Relaxed structures: Fm-3m CaSe(100) on F-43m LiZnP(110)

4 cells of CaSe(100) on 3 of LiZnP(110), with [001] along [001]; the film is strained by +1.9% and −3.9% in the plane and +0.6% along its normal. The learned potential PET-MAD placed the film on the substrate, for up to three pairs of terminations. DFT then relaxed up to 6 Å on each side of the interface, with the rest of the substrate held and the rest of the film rigid, and the same atoms of each slab alone.

The interface (28 Ca, 33 Li, 33 P, 28 Se and 33 Zn atoms), relaxed in r2SCAN+rVV10:
155
Lattice="0 5.6894 0 -12.0691 0 0 0 0 56" pbc="T T F"
Li -12.067 5.625 7.456
Li -8.044 5.625 7.456
Li -4.021 5.625 7.456
P -10.056 1.413 7.647
P -6.033 1.413 7.647
P -2.01 1.413 7.647
Zn -8.046 2.505 8.089
Zn -4.023 2.505 8.089
Zn 0 2.505 8.089
Zn -10.056 0.046 9.643
Zn -6.033 0.046 9.643
Zn -2.01 0.046 9.643
P -8.045 4.304 9.642
P -4.022 4.304 9.642
P 0.001 4.304 9.642
Li -10.057 2.892 9.745
Li -6.034 2.892 9.745
Li -2.011 2.892 9.745
P -10.057 1.417 11.699
P -6.034 1.417 11.699
P -2.011 1.417 11.699
Zn -8.046 2.832 11.692
Zn -4.023 2.832 11.692
Zn 0 2.832 11.692
Li -12.067 5.682 11.683
Li -8.044 5.682 11.683
Li -4.021 5.682 11.683
Zn -10.058 0 13.688
Zn -6.035 0 13.688
Zn -2.011 0 13.688
Li -10.058 2.845 13.688
Li -6.035 2.845 13.688
Li -2.011 2.845 13.688
P -8.046 4.267 13.688
P -4.023 4.267 13.688
P 0 4.267 13.688
Li -8.046 0 15.699
Li -4.023 0 15.699
Li 0 0 15.699
P -10.058 1.422 15.699
P -6.035 1.422 15.699
P -2.011 1.422 15.699
Zn -8.046 2.845 15.699
Zn -4.023 2.845 15.699
Zn 0 2.845 15.699
Zn -10.058 0 17.711
Zn -6.035 0 17.711
Zn -2.011 0 17.711
Li -10.058 2.845 17.711
Li -6.035 2.845 17.711
Li -2.011 2.845 17.711
P -8.046 4.267 17.711
P -4.023 4.267 17.711
P 0 4.267 17.711
Li -8.046 0 19.722
Li -4.023 0 19.722
Li 0 0 19.722
P -10.058 1.422 19.722
P -6.035 1.422 19.722
P -2.011 1.422 19.722
Zn -8.046 2.845 19.722
Zn -4.023 2.845 19.722
Zn 0 2.845 19.722
Zn -10.058 0 21.734
Zn -6.035 0 21.734
Zn -2.011 0 21.734
Li -10.058 2.845 21.734
Li -6.035 2.845 21.734
Li -2.011 2.845 21.734
P -8.046 4.267 21.734
P -4.023 4.267 21.734
P 0 4.267 21.734
Li -4.024 0.025 23.725
P -10.059 1.409 23.723
P -6.041 1.425 23.724
P -2.007 1.425 23.724
Zn -8.045 2.834 23.735
Zn -4.024 2.843 23.725
Zn -0.003 2.835 23.735
Li -12.061 5.672 23.751
Li -8.056 5.672 23.751
Li -10.06 2.841 25.691
Li -6.003 2.902 25.695
Li -2.047 2.902 25.696
Zn -6.077 0.063 25.764
Zn -1.973 0.063 25.764
P -8.048 4.273 25.791
P -4.025 4.342 25.75
P -0.001 4.273 25.791
Zn -10.059 5.657 25.769
Zn -12.015 2.45 27.316
Zn -8.105 2.45 27.316
Li -4.025 0.131 27.579
Zn -4.026 2.767 27.585
P -6.011 1.511 27.742
P -2.04 1.511 27.742
P -10.06 1.238 27.752
Li -7.79 5.544 28.224
Li -0.261 5.545 28.225
Se -4.026 2.956 30.616
Ca -7.046 2.711 30.725
Ca -1.005 2.712 30.726
Ca -10.06 0.068 30.798
Ca -4.027 0.088 30.806
Se -10.06 2.92 30.813
Se -7.1 5.543 30.759
Se -0.95 5.544 30.759
Se -10.061 0.004 33.743
Se -4.026 0.012 33.68
Ca -10.061 2.848 33.699
Se -7.016 2.787 33.688
Se -1.036 2.788 33.688
Ca -4.026 2.857 33.678
Ca -7.072 5.633 33.702
Ca -0.981 5.634 33.702
Se -10.061 2.82 36.662
Ca -7.043 2.82 36.662
Se -4.026 2.82 36.662
Ca -1.009 2.82 36.662
Ca -10.061 5.665 36.662
Se -7.043 5.665 36.662
Ca -4.026 5.665 36.662
Se -1.009 5.665 36.662
Ca -10.061 2.82 39.639
Se -7.043 2.82 39.639
Ca -4.026 2.82 39.639
Se -1.009 2.82 39.639
Se -10.061 5.665 39.639
Ca -7.043 5.665 39.639
Se -4.026 5.665 39.639
Ca -1.009 5.665 39.639
Se -10.061 2.82 42.617
Ca -7.043 2.82 42.617
Se -4.026 2.82 42.617
Ca -1.009 2.82 42.617
Ca -10.061 5.665 42.617
Se -7.043 5.665 42.617
Ca -4.026 5.665 42.617
Se -1.009 5.665 42.617
Ca -10.055 2.821 45.605
Se -7.043 2.822 45.563
Ca -4.021 2.821 45.605
Se -1.008 2.822 45.563
Se -10.06 5.667 45.563
Ca -7.038 5.666 45.605
Se -4.025 5.667 45.563
Ca -1.004 5.666 45.605
Ca -7.039 2.823 48.466
Ca -1.005 2.823 48.466
Ca -10.057 5.667 48.466
Ca -4.022 5.667 48.466
Se -10.057 2.823 48.584
Se -4.023 2.823 48.584
Se -7.04 5.668 48.584
Se -1.006 5.668 48.584

The strained slab of Fm-3m CaSe(100) alone (28 Ca and 28 Se atoms), relaxed in r2SCAN+rVV10:
56
Lattice="0 5.6894 0 -12.0691 0 0 0 0 32" pbc="T T F"
Se -10.062 2.827 7.055
Se -4.028 2.83 7.054
Se -7.045 5.673 7.056
Se -1.009 5.671 7.056
Ca -7.043 2.828 7.175
Ca -1.006 2.826 7.175
Ca -10.057 5.67 7.174
Ca -4.025 5.673 7.174
Ca -10.062 2.825 10.035
Ca -4.027 2.825 10.034
Ca -7.046 5.669 10.034
Ca -1.009 5.67 10.031
Se -7.046 2.827 10.076
Se -1.011 2.827 10.077
Se -10.063 5.671 10.076
Se -4.03 5.67 10.076
Se -10.064 2.825 13.023
Ca -7.047 2.825 13.023
Se -4.03 2.825 13.023
Ca -1.012 2.825 13.023
Ca -10.064 5.669 13.023
Se -7.047 5.669 13.023
Ca -4.03 5.669 13.023
Se -1.012 5.669 13.023
Ca -10.064 2.825 16.001
Se -7.047 2.825 16.001
Ca -4.03 2.825 16.001
Se -1.012 2.825 16.001
Se -10.064 5.669 16.001
Ca -7.047 5.669 16.001
Se -4.03 5.669 16.001
Ca -1.012 5.669 16.001
Se -10.064 2.825 18.978
Ca -7.047 2.825 18.978
Se -4.03 2.825 18.978
Ca -1.012 2.825 18.978
Ca -10.064 5.669 18.978
Se -7.047 5.669 18.978
Ca -4.03 5.669 18.978
Se -1.012 5.669 18.978
Se -7.046 2.826 21.924
Se -1.012 2.826 21.924
Se -10.064 5.671 21.924
Se -4.029 5.671 21.924
Ca -10.059 2.825 21.967
Ca -4.024 2.825 21.967
Ca -7.042 5.67 21.967
Ca -1.007 5.67 21.967
Ca -7.043 2.827 24.827
Ca -1.008 2.827 24.827
Ca -10.06 5.672 24.827
Ca -4.026 5.672 24.827
Se -10.061 2.828 24.946
Se -4.027 2.828 24.946
Se -7.044 5.672 24.946
Se -1.009 5.672 24.946
